Relaxed structures from a DFT study of the gas-phase oxidative addition Ru(C2H5)Cp(CO) + CH4 → RuH(C2H5)(CH3)Cp(CO)

They can include metastable forms and fragments. Learned potentials proposed many of the starting structures.

A free molecule (9 C, 14 H, 1 O and 1 Ru atoms, singlet), relaxed in ωB97X-D3(BJ):
25
pbc="F F F"
Ru 0.245 -0.002 0.601
C 0.336 -1.083 -1.264
H 0.599 -0.33 -2.021
H 1.168 -1.801 -1.244
C -0.955 -1.798 -1.659
H -1.805 -1.104 -1.758
H -0.838 -2.306 -2.634
H -1.248 -2.567 -0.927
C 2.287 0.186 0.021
H 2.838 -0.762 0.096
H 2.814 0.933 0.636
H 2.327 0.519 -1.027
C -1.877 0.725 0.502
H -2.733 0.069 0.357
C -1.298 1.096 1.756
H -1.635 0.775 2.74
C -0.213 1.992 1.491
H 0.43 2.459 2.235
C -0.126 2.177 0.079
H 0.608 2.789 -0.443
C -1.148 1.397 -0.526
H -1.33 1.312 -1.597
C 0.17 -1.74 1.204
O 0.137 -2.823 1.583
H 1.247 -0.112 1.799

An intermediate (9 C, 14 H, 1 O and 1 Ru atoms, singlet), relaxed in ωB97X-D3(BJ):
25
pbc="F F F"
Ru 0.099 0.016 0.519
C 0.301 -1.071 -1.284
H 0.567 -0.334 -2.066
H 1.161 -1.761 -1.216
C -0.93 -1.858 -1.728
H -0.774 -2.362 -2.7
H -1.198 -2.638 -0.996
H -1.815 -1.209 -1.84
C -0.316 2.01 1.482
H 0.338 2.514 2.193
C -0.303 2.182 0.044
H 0.37 2.832 -0.515
C -1.331 1.386 -0.505
H -1.564 1.282 -1.564
C -1.955 0.659 0.562
H -2.806 -0.013 0.467
C -1.35 1.102 1.799
H -1.627 0.767 2.798
C -0.02 -1.624 1.365
O -0.167 -2.635 1.897
C 2.651 0.153 0.222
H 1.895 -0.056 1.049
H 3.409 0.734 0.765
H 2.304 0.732 -0.64
H 3.061 -0.807 -0.11
